Relaxed structures from a DFT study of these cases:
- an O vacancy near the interface of amorphous HfO2 on amorphous In3GaZn2O8
- an O vacancy with added 2 H near the interface of amorphous HfO2 on amorphous In3GaZn2O8

They can include metastable forms and reference structures, such as a clean host or a free molecule. Learned potentials proposed many of the starting structures, and made any amorphous part.

A periodic cell (Ga10H2Hf40In30O159Zn20, charge +2), relaxed in r2SCAN:
261
Lattice="11 0 0 0 11 0 0 0 26.6804" pbc="T T T"
O 4.342 5.745 0.337
In 1.723 9.252 0.273
O 5.072 0.004 0.515
Ga 0.836 4.085 0.747
O 3.476 8.263 0.732
O 10.504 5.391 0.904
In 9.627 1.833 0.956
Zn 5.062 1.873 1.08
O 0.407 7.782 1.13
O 7 5.301 1.428
Zn 6.904 7.388 1.426
O 7.413 9.654 1.483
O 8.853 7.342 1.581
In 9.612 9.388 1.794
O 0.579 2.612 1.913
O 0.696 10.213 1.909
In 1.876 0.954 1.988
O 1.94 5.054 1.983
In 4.863 9.508 1.967
In 3.657 6.509 2.122
Zn 7.213 0.417 2.273
In 8.881 5.263 2.333
O 3.566 2.159 2.413
Ga 0.733 6.455 2.411
O 9.228 0.404 2.475
O 6.418 2.271 2.502
Zn 5.917 4.117 2.451
O 9.14 3.198 2.758
O 5.389 7.611 2.765
O 3.127 10.411 2.934
Zn 3.021 3.799 3.282
O 2.112 7.334 3.313
O 4.596 5.018 3.474
O 5.782 10.711 3.548
O 10.508 5.908 3.667
In 1.54 9.249 3.708
Zn 4.244 0.867 3.817
Zn 7.746 2.432 3.945
O 10.267 9.083 3.892
In 10.986 3.391 3.973
O 7.895 5.627 4.235
O 0.682 1.278 4.255
In 9.945 0.122 4.5
In 5.779 6.579 4.654
In 9.244 7.374 4.666
O 1.849 3.928 4.784
O 8.008 0.689 4.933
O 7.29 8.091 4.907
In 6.643 9.945 5.317
O 3.484 1.34 5.476
O 9.79 3.65 5.644
O 7.049 3.103 5.652
O 3.844 6.911 5.672
Ga 8.095 4.653 5.845
O 1.868 9.318 5.769
In 1.53 1.167 6.209
In 2.596 5.274 6.174
O 6.321 5.505 6.355
O 4.759 9.708 6.357
O 10.661 0.034 6.513
Ga 3.369 8.465 6.519
O 9.926 7.924 6.554
Zn 5.491 3.598 6.811
Ga 4.253 0.416 6.875
In 7.636 1.448 6.919
Zn 0.33 9.176 6.968
O 7.474 10.375 7.207
O 5.571 1.576 7.383
O 3.813 4.22 7.446
O 8.817 5.304 7.46
O 1.028 5.509 7.48
In 10.575 3.968 7.657
O 2.746 0.323 7.919
O 0.837 2.241 7.922
Ga 9.175 7.038 7.932
O 9.066 2.322 8.087
Zn 6.397 6.061 8.152
O 2.866 8.081 8.267
In 10.294 0.576 8.54
O 6.339 4.091 8.795
O 7.563 7.549 8.751
O 0.508 9.768 8.872
Zn 1.5 6.698 8.959
In 7.03 9.657 9.066
Zn 2.162 1.923 9.295
O 10.443 7.011 9.29
Zn 5.42 1.308 9.358
In 4.315 4.484 9.466
In 2.66 9.79 9.502
O 4.987 10.377 9.611
O 7.269 1.25 9.748
O 9.05 10.028 9.722
O 3.995 2.461 9.83
In 8.012 3.346 9.758
O 10.037 4.22 9.814
O 5.276 6.457 9.798
Ga 10.511 8.781 10.219
O 2.674 5.599 10.261
O 10.397 1.21 10.509
O 1.423 8.002 10.683
O 2.349 0.435 10.777
Ga 9.813 5.881 10.776
In 7.018 7.069 10.96
In 3.752 7.206 11.064
In 8.499 0.544 11.243
O 1.687 2.937 11.212
O 7.985 5.241 11.182
O 6.705 9.116 11.183
O 9.166 7.626 11.312
In 10.628 3.016 11.6
Ga 5.188 10.128 11.56
Zn 0.713 0.33 11.723
O 3.594 9.151 11.655
In 3.597 1.912 11.829
O 8.504 2.684 11.85
O 10.812 9.637 12.027
In 2.07 4.754 12.148
O 4.113 4.008 12.176
O 10.875 5.215 12.186
O 5.462 0.89 12.258
O 5.422 6.742 12.523
In 1.361 8.311 12.756
Zn 8.047 4.246 12.887
O 10.957 1.432 13.138
In 9.14 8.752 13.074
O 8.174 10.719 13.093
Ga 5.066 5.094 13.244
O 2.605 6.558 13.205
H 6.455 4.233 13.652
O 5.297 9.841 13.689
O 2.919 1.164 13.762
O 10.728 7.487 13.859
O 1.181 3.907 13.983
Zn 5.892 8.008 13.985
O 7.739 7.666 14.059
Hf 6.398 0.428 14.239
H 3.647 1.605 14.275
O 9.105 4.629 14.413
Hf 10.947 5.577 14.382
Zn 3.511 10.192 14.429
Zn 9.756 0.603 14.582
O 2.232 8.75 14.645
Hf 1.066 2.04 14.785
O 4.39 5.255 14.963
O 5.15 1.989 15.054
Hf 3.112 6.981 15.329
O 8.084 0.425 15.427
O 0.481 10.949 15.375
O 10.331 2.423 15.627
Zn 8.289 6.726 15.586
O 4.87 7.985 15.648
O 1.483 5.89 15.82
Hf 5.712 3.893 15.892
O 2.453 2.367 16.247
O 5.822 10.806 16.168
O 7.418 2.8 16.328
O 9.989 5.947 16.25
O 3.102 10.699 16.284
Hf 9.185 3.882 16.447
O 6.918 5.433 16.357
Hf 1.326 9.725 16.707
Hf 4.306 1.158 16.925
O 7.62 7.944 17.044
O 2.457 7.843 17.234
Hf 5.795 8.946 17.2
Hf 7.788 0.925 17.344
O 4.625 3.438 17.396
O 10.775 8.296 17.367
O 0.118 4.094 17.57
Hf 0.644 6.425 17.66
O 9.476 10.7 17.679
Hf 1.992 3.323 17.939
O 9.213 2.113 18.231
O 8.596 4.673 18.208
O 5.939 1.299 18.331
Hf 9.026 8.821 18.348
Hf 7.058 6.048 18.352
O 5.287 7.416 18.414
O 4.479 9.95 18.496
O 7.207 10.04 18.5
O 1.278 10.68 18.472
O 3.354 1.871 18.683
O 2.173 5.192 18.705
O 0.882 2.14 19.133
Hf 10.472 0.575 19.255
O 5.957 4.835 19.327
Hf 10.037 3.696 19.442
Hf 3.601 8.175 19.413
Hf 5.244 3.011 19.511
O 10.67 5.886 19.483
O 8.322 7.204 19.493
O 1.494 7.736 19.727
O 10.005 9.491 19.997
Hf 5.893 10.711 20.05
Hf 2.491 0.688 20.128
O 6.837 2.471 20.53
Hf 1.52 5.794 20.648
O 4.519 1.054 20.739
O 9.813 1.961 20.701
O 8.695 4.521 20.715
O 3.622 6.585 20.653
O 2.707 9.726 20.743
O 5.059 9.045 20.89
O 0.62 0.193 21.014
O 0.475 4.009 21.028
O 4.265 3.704 21.154
Hf 9.286 6.359 21.151
Hf 0.692 9.08 21.208
O 7.335 10.655 21.373
O 2.286 1.938 21.734
O 0.1 6.992 21.866
Hf 7.509 3.511 22.034
Hf 0.295 2.157 22.108
O 8.032 7.621 22.099
Hf 4.389 5.513 22.243
O 6.402 5.214 22.39
O 2.25 5.649 22.536
Hf 3.897 9.143 22.617
Hf 4.149 2.163 22.68
Hf 8.207 9.536 22.677
O 1.959 8.571 22.825
O 10.223 9.402 22.799
O 4.192 0.042 23.119
O 8.848 5.353 23.072
O 6.194 2.372 23.258
O 8.924 2.611 23.282
O 4.799 7.379 23.27
O 4.031 4.064 23.636
O 0.595 0.685 23.727
O 0.449 3.268 23.82
Hf 7.258 6.595 23.816
Hf 1.353 6.874 23.846
O 7.269 8.655 24.268
O 8.619 10.925 24.253
O 3.217 1.842 24.569
Hf 9.731 4.213 24.558
Hf 7.529 1.704 24.689
Hf 10.509 10.252 24.703
O 6.134 0.193 24.922
O 10.93 5.915 24.904
O 3.744 9.201 24.859
O 5.754 5.8 25.003
O 2.805 6.306 25.055
O 0.587 8.506 25.245
Hf 4.127 0.122 25.273
Hf 1.176 1.896 25.278
O 8.042 3.516 25.483
O 8.411 6.263 25.487
Hf 3.861 4.315 25.612
Hf 4.487 7.385 25.611
Hf 7.278 9.896 26.087
O 10.848 0.565 26.209
O 10.599 3.121 26.198
O 9.287 9.153 26.219
O 2.17 3.508 26.29
Zn 6.759 4.685 26.307
O 5.297 3.147 26.354
Hf 10.031 7.117 26.361
O 2.386 0.312 26.513
O 7.931 0.965 26.643
O 6.046 8.289 26.561

A periodic cell (Ga10H2Hf40In30O159Zn20, charge +2), relaxed in r2SCAN:
261
Lattice="11 0 0 0 11 0 0 0 26.6804" pbc="T T T"
O 4.34 5.722 0.339
In 1.726 9.248 0.282
O 5.068 10.988 0.522
Ga 0.843 4.074 0.747
O 3.474 8.247 0.739
O 10.514 5.385 0.91
In 9.628 1.824 0.953
Zn 5.054 1.865 1.063
O 0.407 7.775 1.135
O 6.986 5.292 1.437
Zn 6.909 7.388 1.434
O 7.427 9.63 1.484
O 8.86 7.33 1.597
In 9.629 9.379 1.802
O 0.571 2.609 1.913
O 0.715 10.193 1.936
In 1.865 0.945 2.023
O 1.936 5.027 2.013
In 4.857 9.492 1.974
In 3.658 6.486 2.12
Zn 7.22 0.403 2.246
In 8.876 5.255 2.321
O 3.558 2.159 2.398
Ga 0.734 6.446 2.411
O 9.238 0.394 2.48
O 6.389 2.249 2.515
Zn 5.91 4.103 2.464
O 9.125 3.191 2.75
O 5.386 7.595 2.775
O 3.139 10.403 2.967
Zn 3.013 3.777 3.314
O 2.12 7.31 3.321
O 4.585 5.002 3.491
O 5.807 10.69 3.547
O 10.518 5.876 3.672
Zn 4.295 0.881 3.782
In 1.574 9.224 3.753
Zn 7.746 2.396 3.933
O 10.291 9.074 3.906
In 10.969 3.419 3.955
O 0.695 1.295 4.23
O 7.898 5.631 4.222
In 9.976 0.12 4.508
In 5.779 6.569 4.656
In 9.252 7.366 4.667
O 8.034 0.673 4.941
O 1.848 3.846 4.85
O 7.291 8.075 4.934
In 6.66 9.938 5.327
O 3.523 1.389 5.426
O 7.051 3.082 5.632
O 9.785 3.65 5.643
O 3.872 6.885 5.746
Ga 8.085 4.64 5.818
O 1.895 9.193 5.824
In 1.556 1.376 6.174
In 2.61 5.25 6.199
O 6.308 5.461 6.334
O 4.762 9.72 6.368
O 10.732 0.095 6.513
O 9.914 7.98 6.543
Ga 3.418 8.44 6.592
Ga 4.254 0.446 6.825
Zn 5.485 3.576 6.8
In 7.649 1.451 6.918
Zn 0.329 9.221 6.959
O 7.489 10.379 7.213
O 5.583 1.567 7.383
O 8.797 5.359 7.415
O 1.003 5.553 7.441
O 3.805 4.174 7.469
In 10.534 4.016 7.66
O 2.732 0.431 7.845
O 0.838 2.334 7.924
Ga 9.143 7.099 7.909
O 9.066 2.331 8.095
Zn 6.477 6.028 8.123
O 2.993 8.112 8.418
In 10.329 0.602 8.541
O 7.548 7.587 8.74
O 6.373 4.057 8.778
O 0.551 9.774 8.878
Zn 1.377 6.645 8.984
In 7.054 9.706 9.087
Zn 2.125 2.083 9.336
O 10.387 7.03 9.273
Zn 5.424 1.301 9.359
In 2.664 9.993 9.415
In 4.372 4.461 9.489
O 4.92 10.39 9.617
O 5.337 6.418 9.726
O 9.098 10.042 9.727
O 7.275 1.196 9.752
O 4.011 2.457 9.841
In 8.023 3.33 9.781
O 10.022 4.254 9.808
O 2.697 5.602 10.18
Ga 10.541 8.781 10.245
O 10.417 1.256 10.503
In 3.701 7.403 10.51
O 1.338 7.869 10.708
O 2.329 0.517 10.777
Ga 9.789 5.913 10.788
In 7.002 7.097 10.981
O 6.659 9.143 11.137
O 1.684 3.022 11.168
O 7.972 5.266 11.186
In 8.54 0.553 11.255
O 9.154 7.66 11.326
In 10.64 3.062 11.63
O 3.517 9.112 11.617
Ga 5.125 10.116 11.583
Zn 0.714 0.358 11.746
In 3.599 1.958 11.848
O 8.503 2.704 11.85
O 10.872 9.645 12.028
O 4.126 4.064 12.118
In 2.09 4.839 12.095
O 10.874 5.244 12.172
O 5.446 0.889 12.258
O 5.39 6.785 12.475
In 1.458 8.334 12.759
Zn 8.08 4.285 12.9
O 10.927 1.459 13.136
In 9.197 8.769 13.103
O 8.195 10.726 13.098
Ga 5.082 5.145 13.189
O 2.333 6.461 13.436
H 6.466 4.263 13.621
O 5.33 9.797 13.612
O 2.868 1.311 13.725
O 1.167 3.901 13.947
O 10.759 7.548 13.889
Zn 5.914 7.957 13.958
O 7.766 7.689 14.065
Hf 6.386 0.42 14.207
H 3.622 1.64 14.262
O 9.169 4.683 14.399
Hf 0.048 5.634 14.376
Zn 9.728 0.645 14.611
O 2.218 8.713 14.735
Hf 1.081 2.06 14.761
Zn 3.784 9.864 14.768
O 4.432 5.286 14.932
O 5.193 2.007 15.039
O 8.036 0.436 15.441
Hf 3.084 6.904 15.382
O 0.436 10.952 15.37
O 10.324 2.426 15.637
Zn 8.345 6.739 15.574
O 4.825 8.06 15.613
Hf 5.756 3.91 15.859
O 1.519 5.79 15.945
O 5.71 10.748 16.085
O 2.453 2.405 16.244
O 7.458 2.833 16.33
O 6.949 5.455 16.336
O 10.039 5.973 16.252
O 3.047 10.749 16.316
Hf 9.227 3.925 16.421
Hf 1.284 9.737 16.679
Hf 4.296 1.213 16.882
O 7.632 7.94 17.045
Hf 5.814 8.941 17.213
O 2.466 7.821 17.295
Hf 7.806 0.969 17.356
O 4.663 3.451 17.362
O 10.771 8.303 17.38
O 0.095 4.084 17.601
Hf 0.642 6.439 17.714
O 9.477 10.704 17.679
Hf 1.966 3.33 17.944
O 8.602 4.672 18.202
O 5.931 1.298 18.278
O 9.214 2.1 18.275
Hf 7.072 6.039 18.343
Hf 9.023 8.828 18.35
O 5.273 7.386 18.372
O 4.488 9.912 18.503
O 7.199 10.053 18.478
O 1.264 10.678 18.47
O 3.358 1.892 18.668
O 2.168 5.172 18.751
O 0.884 2.13 19.149
Hf 10.469 0.564 19.268
O 5.965 4.831 19.325
Hf 3.57 8.149 19.369
Hf 5.244 3.01 19.488
Hf 10.024 3.688 19.459
O 10.657 5.871 19.509
O 8.32 7.204 19.495
O 1.462 7.71 19.729
O 9.997 9.49 20.005
Hf 5.886 10.694 20.047
Hf 2.49 0.675 20.099
O 6.831 2.448 20.511
O 4.515 1.039 20.719
O 9.813 1.95 20.728
O 8.677 4.518 20.72
Hf 1.51 5.778 20.675
O 3.612 6.591 20.658
O 2.705 9.702 20.717
O 5.072 9.037 20.895
O 0.63 0.178 21.019
O 0.466 3.998 21.048
O 4.276 3.693 21.145
Hf 9.276 6.354 21.161
Hf 0.69 9.07 21.209
O 7.341 10.645 21.361
O 2.293 1.924 21.718
O 0.091 6.981 21.886
Hf 7.496 3.486 22.025
Hf 0.31 2.141 22.109
O 8.022 7.618 22.105
Hf 4.392 5.502 22.23
O 6.403 5.198 22.394
O 2.255 5.64 22.551
Hf 3.902 9.125 22.598
Hf 4.146 2.146 22.669
Hf 8.201 9.534 22.68
O 1.959 8.562 22.819
O 10.215 9.398 22.803
O 4.192 0.024 23.112
O 8.847 5.352 23.082
O 6.188 2.353 23.255
O 8.9 2.607 23.294
O 4.802 7.363 23.272
O 4.031 4.051 23.625
O 0.599 0.67 23.736
O 0.444 3.249 23.824
Hf 7.253 6.586 23.818
Hf 1.352 6.871 23.853
O 7.265 8.647 24.274
O 8.612 10.92 24.265
O 3.215 1.828 24.563
Hf 9.729 4.198 24.557
Hf 7.515 1.702 24.702
Hf 10.505 10.242 24.706
O 6.128 0.182 24.93
O 10.927 5.905 24.906
O 3.743 9.185 24.858
O 5.751 5.786 25.006
O 2.803 6.296 25.064
O 0.589 8.498 25.25
Hf 4.123 0.105 25.269
Hf 1.179 1.882 25.286
O 8.05 3.504 25.509
O 8.403 6.261 25.5
Hf 3.867 4.3 25.601
Hf 4.484 7.372 25.611
Hf 7.278 9.88 26.088
O 10.846 0.552 26.218
O 10.604 3.112 26.2
O 9.289 9.14 26.224
O 5.308 3.124 26.33
O 2.176 3.501 26.29
Zn 6.76 4.681 26.313
Hf 10.032 7.108 26.36
O 2.387 0.302 26.518
O 6.042 8.277 26.569
O 7.92 0.952 26.662

A periodic cell (Ga10H2Hf40In30O159Zn20, charge +2), relaxed in r2SCAN:
261
Lattice="11 0 0 0 11 0 0 0 26.6804" pbc="T T T"
O 4.338 5.731 0.334
In 1.723 9.251 0.278
O 5.067 10.994 0.522
Ga 0.838 4.076 0.745
O 3.473 8.253 0.737
O 10.51 5.386 0.904
In 9.628 1.824 0.951
Zn 5.052 1.868 1.066
O 0.407 7.776 1.131
O 6.988 5.296 1.432
Zn 6.908 7.391 1.43
O 7.423 9.634 1.482
O 8.858 7.333 1.593
In 9.627 9.38 1.799
O 0.572 2.609 1.911
O 0.712 10.194 1.933
In 1.866 0.945 2.017
O 1.936 5.032 2.003
In 4.856 9.496 1.972
In 3.658 6.492 2.117
Zn 7.217 0.405 2.247
In 8.876 5.257 2.32
O 3.558 2.156 2.404
Ga 0.733 6.448 2.408
O 9.235 0.395 2.477
O 6.394 2.253 2.509
Zn 5.912 4.106 2.457
O 9.128 3.193 2.749
O 5.386 7.599 2.772
O 3.135 10.403 2.965
Zn 3.013 3.783 3.301
O 2.119 7.312 3.319
O 4.586 5.006 3.484
O 5.801 10.695 3.548
O 10.517 5.881 3.667
Zn 4.282 0.877 3.791
In 1.571 9.225 3.752
Zn 7.747 2.4 3.931
O 10.289 9.075 3.904
In 10.971 3.414 3.955
O 0.69 1.293 4.236
O 7.899 5.631 4.221
In 9.97 0.12 4.504
In 5.778 6.571 4.653
In 9.249 7.367 4.663
O 1.848 3.86 4.832
O 8.03 0.674 4.937
O 7.29 8.078 4.928
In 6.655 9.939 5.325
O 3.51 1.368 5.441
O 7.054 3.084 5.631
O 9.79 3.655 5.643
O 3.869 6.887 5.739
Ga 8.089 4.641 5.818
O 1.894 9.199 5.825
In 1.548 1.34 6.184
In 2.604 5.253 6.186
O 6.311 5.464 6.331
O 4.763 9.711 6.377
O 10.721 0.083 6.512
O 9.916 7.968 6.543
Ga 3.413 8.435 6.597
Ga 4.25 0.433 6.843
Zn 5.485 3.576 6.788
In 7.646 1.45 6.916
Zn 0.326 9.212 6.96
O 7.489 10.378 7.209
O 5.579 1.567 7.376
O 3.802 4.171 7.449
O 8.797 5.348 7.424
O 1.011 5.545 7.45
In 10.541 4.009 7.661
O 2.73 0.407 7.868
O 0.836 2.318 7.926
Ga 9.149 7.088 7.912
O 9.067 2.329 8.089
Zn 6.476 6.026 8.121
O 2.988 8.092 8.418
In 10.318 0.597 8.54
O 7.552 7.578 8.741
O 6.367 4.054 8.771
O 0.539 9.771 8.879
Zn 1.407 6.665 8.974
In 7.043 9.689 9.076
Zn 2.128 2.049 9.332
O 10.4 7.024 9.274
Zn 5.425 1.313 9.353
In 2.66 9.952 9.441
In 4.359 4.463 9.461
O 4.943 10.396 9.603
O 7.274 1.215 9.747
O 5.332 6.414 9.723
O 9.08 10.04 9.72
O 4.003 2.46 9.838
In 8.021 3.331 9.775
O 10.023 4.243 9.811
O 2.698 5.597 10.196
Ga 10.521 8.779 10.233
O 10.409 1.247 10.505
In 3.721 7.372 10.597
O 1.354 7.895 10.7
O 2.327 0.502 10.784
Ga 9.79 5.902 10.782
In 6.994 7.082 10.983
O 6.656 9.127 11.144
In 8.526 0.552 11.25
O 1.683 2.994 11.187
O 7.968 5.256 11.183
O 9.147 7.647 11.313
In 10.634 3.049 11.637
O 3.531 9.141 11.6
Ga 5.141 10.131 11.565
Zn 0.701 0.339 11.736
In 3.595 1.946 11.845
O 8.503 2.698 11.854
O 10.835 9.637 12.022
In 2.083 4.82 12.101
O 5.445 0.897 12.246
O 4.107 4.035 12.157
O 10.874 5.238 12.171
O 5.323 6.794 12.454
In 1.393 8.302 12.753
Zn 8.069 4.278 12.899
O 10.934 1.437 13.141
In 9.147 8.756 13.088
O 8.153 10.704 13.076
Ga 5.058 5.151 13.197
O 2.319 6.462 13.416
H 6.459 4.291 13.612
O 5.263 9.841 13.649
O 2.909 1.17 13.76
O 1.168 3.883 13.948
O 10.713 7.538 13.892
Zn 5.848 7.997 13.948
O 7.703 7.652 14.016
Hf 6.388 0.42 14.22
H 3.638 1.61 14.271
O 9.169 4.659 14.394
Hf 0.04 5.624 14.379
Zn 3.519 10.184 14.474
Zn 9.755 0.613 14.614
O 2.238 8.751 14.666
Hf 1.066 2.052 14.779
O 4.409 5.28 14.935
O 5.162 1.999 15.025
O 8.069 0.41 15.417
Hf 3.092 6.959 15.362
O 0.475 10.948 15.37
Zn 8.312 6.739 15.548
O 10.329 2.416 15.643
O 4.856 7.996 15.632
Hf 5.735 3.904 15.849
O 1.513 5.82 15.921
O 5.788 10.798 16.136
O 2.456 2.397 16.237
O 10.017 5.971 16.243
O 7.441 2.807 16.299
O 6.949 5.433 16.328
O 3.083 10.731 16.301
Hf 9.202 3.914 16.42
Hf 1.316 9.731 16.703
Hf 4.309 1.192 16.903
O 7.62 7.944 17.024
Hf 5.789 8.943 17.183
Hf 7.791 0.939 17.335
O 2.454 7.851 17.259
O 4.667 3.438 17.364
O 10.771 8.306 17.372
O 0.091 4.087 17.585
Hf 0.632 6.438 17.691
O 9.476 10.703 17.668
Hf 1.965 3.33 17.935
O 8.592 4.669 18.196
O 5.937 1.3 18.311
O 9.195 2.098 18.26
Hf 7.061 6.046 18.33
Hf 9.014 8.826 18.337
O 5.279 7.406 18.392
O 4.48 9.934 18.494
O 7.201 10.045 18.481
O 1.27 10.68 18.473
O 3.352 1.894 18.672
O 2.164 5.177 18.733
O 0.873 2.134 19.135
Hf 10.46 0.569 19.259
O 5.957 4.841 19.318
Hf 10.017 3.687 19.445
Hf 3.59 8.165 19.393
Hf 5.245 3.018 19.494
O 10.656 5.876 19.496
O 8.316 7.203 19.482
O 1.475 7.721 19.724
O 9.995 9.491 19.994
Hf 5.886 10.702 20.037
Hf 2.487 0.685 20.107
O 6.828 2.466 20.524
O 4.512 1.044 20.725
O 9.806 1.953 20.716
O 8.678 4.521 20.713
Hf 1.509 5.784 20.66
O 3.612 6.588 20.655
O 2.701 9.717 20.728
O 5.058 9.039 20.886
O 0.621 0.186 21.013
O 0.463 4.001 21.036
O 4.269 3.699 21.147
Hf 9.274 6.357 21.148
Hf 0.686 9.076 21.201
O 7.329 10.646 21.364
O 2.287 1.931 21.723
O 0.089 6.987 21.873
Hf 7.5 3.501 22.032
Hf 0.299 2.149 22.104
O 8.022 7.619 22.098
Hf 4.386 5.506 22.233
O 6.398 5.207 22.391
O 2.248 5.642 22.542
Hf 3.895 9.134 22.603
Hf 4.145 2.152 22.669
Hf 8.199 9.535 22.675
O 1.954 8.567 22.818
O 10.214 9.401 22.797
O 4.191 0.032 23.115
O 8.843 5.35 23.075
O 6.188 2.362 23.259
O 8.909 2.607 23.29
O 4.795 7.372 23.27
O 4.027 4.055 23.627
O 0.595 0.675 23.731
O 0.444 3.256 23.821
Hf 7.254 6.589 23.814
Hf 1.35 6.872 23.845
O 7.266 8.649 24.269
O 8.612 10.921 24.26
O 3.214 1.833 24.564
Hf 9.729 4.202 24.555
Hf 7.518 1.702 24.696
Hf 10.505 10.245 24.701
O 6.129 0.185 24.929
O 10.926 5.909 24.901
O 3.738 9.193 24.858
O 5.75 5.793 25.002
O 2.801 6.3 25.057
O 0.586 8.5 25.247
Hf 4.123 0.112 25.27
Hf 1.177 1.885 25.281
O 8.045 3.508 25.499
O 8.405 6.262 25.494
Hf 3.862 4.305 25.602
Hf 4.482 7.378 25.607
Hf 7.278 9.883 26.085
O 10.846 0.553 26.213
O 10.6 3.113 26.197
O 9.287 9.143 26.221
O 5.301 3.134 26.339
O 2.171 3.504 26.287
Zn 6.757 4.684 26.307
Hf 10.031 7.111 26.356
O 2.385 0.307 26.518
O 6.041 8.281 26.564
O 7.921 0.955 26.656
